Relaxed structures from a DFT study of interstitial C at the asymmetric 86° grain boundary (8 -9 1 5)/(4 -3 -1 -15) in hcp Ru

They can include metastable forms and reference structures, such as a clean host or a free molecule. Learned potentials proposed many of the starting structures, and made any amorphous part.

The boundary with its guests taken out again (Ru232), relaxed in r2SCAN:
232
Lattice="9.7382 0 -0.0023 0.3638 10.6345 0.0121 -2.3841 3.8354 30.9015" pbc="T T T"
Ru 4.485 9.546 0.02
Ru 7.106 9.277 0.233
Ru 5.613 7.102 0.284
Ru 6.733 4.657 0.548
Ru 8.233 6.833 0.502
Ru 7.856 2.217 0.807
Ru 9.357 4.391 0.766
Ru 0.747 1.951 1.025
Ru 9.348 10.405 1.062
Ru 0.742 7.96 1.314
Ru 2.238 10.138 1.289
Ru 3.366 7.7 1.537
Ru 1.873 5.519 1.585
Ru 4.5 5.253 1.812
Ru 2.998 3.077 1.851
Ru 4.125 0.63 2.114
Ru 5.613 2.811 2.059
Ru 6.735 0.366 2.315
Ru 5.62 8.827 2.37
Ru 6.751 6.375 2.637
Ru 8.233 8.548 2.581
Ru 9.363 6.108 2.831
Ru 7.879 3.926 2.911
Ru 8.989 1.49 3.144
Ru 0.764 3.676 3.109
Ru 1.889 1.224 3.345
Ru 0.755 9.682 3.425
Ru 3.38 9.408 3.614
Ru 1.862 7.249 3.668
Ru 4.501 6.978 3.854
Ru 2.986 4.807 3.95
Ru 4.096 2.335 4.214
Ru 5.612 4.52 4.161
Ru 6.708 2.066 4.414
Ru 5.564 10.52 4.497
Ru 8.201 10.286 4.641
Ru 6.735 8.1 4.75
Ru 9.371 7.822 4.925
Ru 7.884 5.645 4.986
Ru 9.017 3.253 5.237
Ru 0.775 5.41 5.228
Ru 0.38 0.777 5.389
Ru 1.877 2.946 5.515
Ru 1.909 8.99 5.752
Ru 3.336 11.153 5.803
Ru 3.031 6.553 5.94
Ru 4.521 8.699 6.075
Ru 5.609 6.268 6.183
Ru 4.142 4.021 6.293
Ru 6.796 3.745 6.483
Ru 7.88 1.365 6.61
Ru 5.24 1.597 6.643
Ru 9.321 9.537 6.841
Ru 6.712 9.86 6.866
Ru 7.879 7.355 7.081
Ru 0.864 7.177 7.266
Ru 9.033 4.988 7.368
Ru 1.919 4.673 7.492
Ru 2.92 2.141 7.821
Ru 0.371 1.285 7.865
Ru 4.058 5.795 8.171
Ru 4.036 10.199 8.171
Ru 6.632 5.419 8.391
Ru 1.416 9.592 8.523
Ru 5.22 3.386 8.599
Ru 5.693 8.089 8.564
Ru 7.118 11.669 8.816
Ru 8.078 3.128 8.872
Ru 8.176 9.092 8.992
Ru 0.873 3.272 9.166
Ru 3.131 7.903 9.296
Ru 0.438 7.371 9.676
Ru 4.538 1.419 9.908
Ru 7.696 6.813 10
Ru 2.376 11.544 9.985
Ru -0.267 10.975 10.27
Ru 2.357 5.477 10.357
Ru 5.041 6.089 10.359
Ru -0.298 5 10.579
Ru 4.242 9.678 10.839
Ru 6.815 10.297 10.762
Ru 6.83 4.262 10.865
Ru 1.617 9.177 11.073
Ru 4.229 3.729 11.173
Ru 1.674 3.164 11.466
Ru 8.766 8.638 11.474
Ru 8.71 2.582 11.604
Ru 6.109 7.982 11.67
Ru 6.123 1.965 11.944
Ru 3.454 7.374 11.892
Ru 0.873 6.761 12.159
Ru 3.83 11.96 12.202
Ru 1.214 11.408 12.431
Ru 7.969 6.159 12.457
Ru 8.35 10.833 12.729
Ru 5.352 5.542 12.776
Ru 2.743 4.979 12.922
Ru 5.684 10.179 13.033
Ru 0.109 4.379 13.154
Ru 3.097 9.618 13.235
Ru 7.239 3.78 13.441
Ru 0.498 9.019 13.547
Ru 4.606 3.183 13.716
Ru 7.599 8.407 13.787
Ru 1.983 2.589 14.016
Ru 4.973 7.808 14.041
Ru -0.626 2.018 14.26
Ru 2.356 7.209 14.281
Ru -0.257 6.615 14.519
Ru 6.847 12.043 14.501
Ru 6.857 6.028 14.821
Ru 4.219 11.454 14.798
Ru 1.596 10.864 15.022
Ru 4.224 5.426 15.105
Ru 1.609 4.844 15.313
Ru 8.725 10.262 15.303
Ru -1.014 4.243 15.593
Ru 6.101 9.662 15.584
Ru 3.487 9.079 15.792
Ru 6.115 3.642 15.875
Ru 3.492 3.051 16.099
Ru 0.853 8.478 16.075
Ru 0.863 2.462 16.395
Ru 7.967 7.89 16.378
Ru 5.355 7.297 16.615
Ru 8.337 12.488 16.637
Ru 2.737 6.697 16.856
Ru 5.728 11.917 16.881
Ru 0.112 6.098 17.109
Ru 3.104 11.322 17.181
Ru 7.212 5.486 17.349
Ru 0.471 10.725 17.455
Ru 4.613 4.887 17.661
Ru 7.601 10.126 17.742
Ru 2.026 4.327 17.864
Ru 4.968 9.526 17.975
Ru 2.359 8.963 18.12
Ru -0.639 3.672 18.167
Ru -0.259 8.346 18.44
Ru 6.496 3.098 18.466
Ru 3.88 2.545 18.694
Ru 6.838 7.744 18.737
Ru 4.257 7.131 19.005
Ru 1.587 12.54 18.953
Ru 1.602 6.523 19.226
Ru -0.999 11.924 19.292
Ru -1.056 5.867 19.423
Ru 6.036 11.342 19.431
Ru 3.482 10.776 19.723
Ru 6.094 5.329 19.823
Ru 0.881 10.243 20.031
Ru 0.896 4.209 20.135
Ru 3.468 4.828 20.058
Ru 8.008 9.505 20.317
Ru 2.669 8.417 20.537
Ru 5.354 9.028 20.539
Ru 7.978 3.53 20.626
Ru 5.334 2.961 20.911
Ru 0.015 7.692 20.896
Ru 3.172 13.086 20.988
Ru 7.273 7.134 21.221
Ru 4.58 6.603 21.6
Ru 6.837 11.234 21.731
Ru -0.465 5.413 21.905
Ru -0.367 11.377 22.025
Ru 0.593 2.836 22.081
Ru 2.018 6.416 22.332
Ru 2.491 11.119 22.298
Ru 6.294 4.913 22.373
Ru 1.079 9.086 22.506
Ru 3.674 4.306 22.725
Ru 3.653 8.71 22.725
Ru 7.34 13.22 23.031
Ru 4.791 12.365 23.075
Ru 5.791 9.832 23.404
Ru -1.322 9.518 23.529
Ru 6.847 7.328 23.631
Ru -0.168 7.151 23.816
Ru 0.999 4.646 24.03
Ru -1.61 4.969 24.056
Ru 2.47 12.908 24.254
Ru -0.169 13.14 24.287
Ru 0.915 10.76 24.413
Ru 3.569 10.484 24.604
Ru 2.101 8.238 24.713
Ru 3.19 5.807 24.822
Ru 4.679 7.953 24.956
Ru 4.375 3.352 25.094
Ru 5.802 5.515 25.145
Ru 5.834 11.559 25.382
Ru 7.331 13.728 25.508
Ru 6.936 9.095 25.669
Ru -1.306 11.252 25.659
Ru -0.173 8.861 25.911
Ru -1.661 6.684 25.972
Ru 0.976 6.406 26.147
Ru -0.49 4.219 26.255
Ru 2.147 3.985 26.4
Ru 1.003 12.439 26.483
Ru 2.099 9.985 26.736
Ru 3.614 12.171 26.683
Ru 4.724 9.698 26.946
Ru 3.21 7.527 27.042
Ru 5.849 7.256 27.228
Ru 4.331 5.097 27.282
Ru 6.955 4.823 27.472
Ru 5.821 13.281 27.551
Ru 6.947 10.83 27.788
Ru -1.278 13.015 27.753
Ru -0.168 10.58 27.986
Ru -1.653 8.397 28.066
Ru -0.523 5.957 28.316
Ru 0.96 8.13 28.26
Ru 2.091 5.678 28.527
Ru 0.976 14.139 28.582
Ru 2.097 11.694 28.837
Ru 3.586 13.876 28.783
Ru 4.713 11.428 29.045
Ru 3.211 9.252 29.084
Ru 5.838 8.986 29.312
Ru 4.344 6.805 29.359
Ru 5.472 4.367 29.608
Ru 6.968 6.546 29.583
Ru -1.638 4.101 29.834
Ru 6.963 12.554 29.871
Ru -1.647 10.114 30.13
Ru -0.145 12.288 30.089
Ru 0.978 9.848 30.348
Ru -0.522 7.672 30.394
Ru 2.097 7.403 30.612
Ru 0.605 5.228 30.663
Ru 3.226 4.959 30.877
